Relaxed point defects in AlLiMg7V6O15 (P1)

Each is one defect in a periodic cell, named by the atoms that it adds and removes. Nearby atoms may have rearranged, and its site needn't be the most stable one. Unless it was free, the lattice is the bulk crystal's, which may come from another functional.

One V vacancy (Al4Li4Mg28O60V23, net moment 1 μB), relaxed in r2SCAN+U:
119
Lattice="-5.2267 5.911 7.2411 -7.8256 -7.4719 0.076 15.6589 5.8988 7.2373" pbc="T T T"
Al -0.009 -0.01 0.007
V -4.346 -2.74 1.036
O -0.806 -1.397 1.135
O 0.791 0.835 1.61
Mg -8.692 -5.391 2.061
Mg -3.489 -5.36 2.091
O -5.292 -4.361 2.172
Mg -6.897 -3.018 2.515
Mg -1.845 -3.013 2.516
O -3.433 -1.755 2.665
Mg -0.034 -0.605 2.945
Mg -5.205 -0.7 3.004
O -1.689 0.561 3.175
O 3.508 0.583 3.182
V -3.456 1.739 3.404
V 1.805 1.809 3.446
O 5.429 2.855 3.561
O -7.774 -4.494 3.658
V -9.576 -3.321 3.934
V 0.855 -3.319 3.934
O -6.221 -2.063 4.147
O -0.923 -2.118 4.107
Mg -2.637 -0.96 4.387
Mg 2.66 -0.896 4.393
O 0.95 0.254 4.511
O -4.312 0.198 4.584
Li -0.857 1.518 4.796
Li 4.332 1.639 4.757
O 2.51 2.605 5.082
O -2.662 2.721 5.138
O 7.764 2.7 5.102
Mg 0.886 3.851 5.248
Mg 5.992 3.818 5.272
O 1.807 -2.41 5.741
O -8.642 -2.421 5.768
O -3.367 -2.372 5.832
V -5.204 -1.262 5.839
V 0.019 -1.225 5.822
V 5.241 -1.236 5.838
V -10.43 -1.257 5.859
O -7.062 -0.219 6.242
O -1.806 -0.204 6.222
O 3.392 -0.237 6.218
V -3.503 1.139 6.293
V 1.699 1.127 6.301
V 6.934 1.151 6.294
O -0.045 2.323 6.533
O 5.16 2.328 6.506
O 10.375 2.319 6.53
O -5.277 2.326 6.553
Mg 3.491 3.506 6.646
Mg -1.705 3.469 6.749
Mg -6.955 3.477 6.769
Mg 8.697 3.482 6.756
O -3.656 4.771 7.005
O 1.589 4.77 6.983
O 6.851 4.782 6.974
O 12.024 4.769 6.983
Al -0.014 5.903 7.237
Al -2.604 -1.565 7.315
Al 10.439 5.892 7.259
O -9.422 -0.45 7.584
O 1.006 -0.454 7.575
O -4.21 -0.424 7.596
O 6.247 -0.431 7.557
Mg -6.107 0.827 7.722
Mg -0.873 0.839 7.724
Mg 9.539 0.827 7.704
Mg 4.327 0.85 7.71
O -2.551 2.037 8.046
O 2.671 2.031 8.011
O 7.886 2.027 8.032
O -7.778 2.025 8.056
V 0.902 3.192 8.235
V 6.116 3.203 8.229
V -4.343 3.181 8.265
O -0.818 4.504 8.394
O 4.404 4.498 8.41
O 9.624 4.485 8.382
V -2.638 5.607 8.704
V 2.592 5.594 8.69
V 7.814 5.595 8.718
V 13.027 5.617 8.697
O 0.792 6.734 8.848
O 6 6.734 8.827
O 11.216 6.738 8.81
Mg -3.443 0.508 9.286
Mg 1.754 0.483 9.31
O -0.009 1.662 9.416
O 5.214 1.664 9.406
O -5.237 1.591 9.465
Mg -1.738 2.889 9.715
Mg 3.484 2.886 9.688
O -3.461 4.115 9.982
O 1.767 4.113 9.979
O 6.965 4.104 9.97
Mg -0.014 5.306 10.18
Mg 5.219 5.292 10.195
O 3.484 6.498 10.423
O 8.749 6.469 10.413
V 1.771 7.64 10.664
V 6.989 7.654 10.658
O -2.591 1.438 10.903
O 2.633 1.434 10.894
V 0.853 2.578 11.17
O -0.915 3.812 11.347
O 4.301 3.788 11.35
Mg 2.662 4.977 11.638
Mg 7.862 5.022 11.63
O 0.961 6.148 11.762
O 6.109 6.1 11.823
Li 4.434 7.419 12.037
Li 9.638 7.382 12.016
O 7.766 8.63 12.387
Mg 6.038 9.7 12.546
Mg 11.263 9.682 12.534
O 1.802 3.495 12.986
O 3.381 5.672 13.463
V 6.923 7.044 13.543
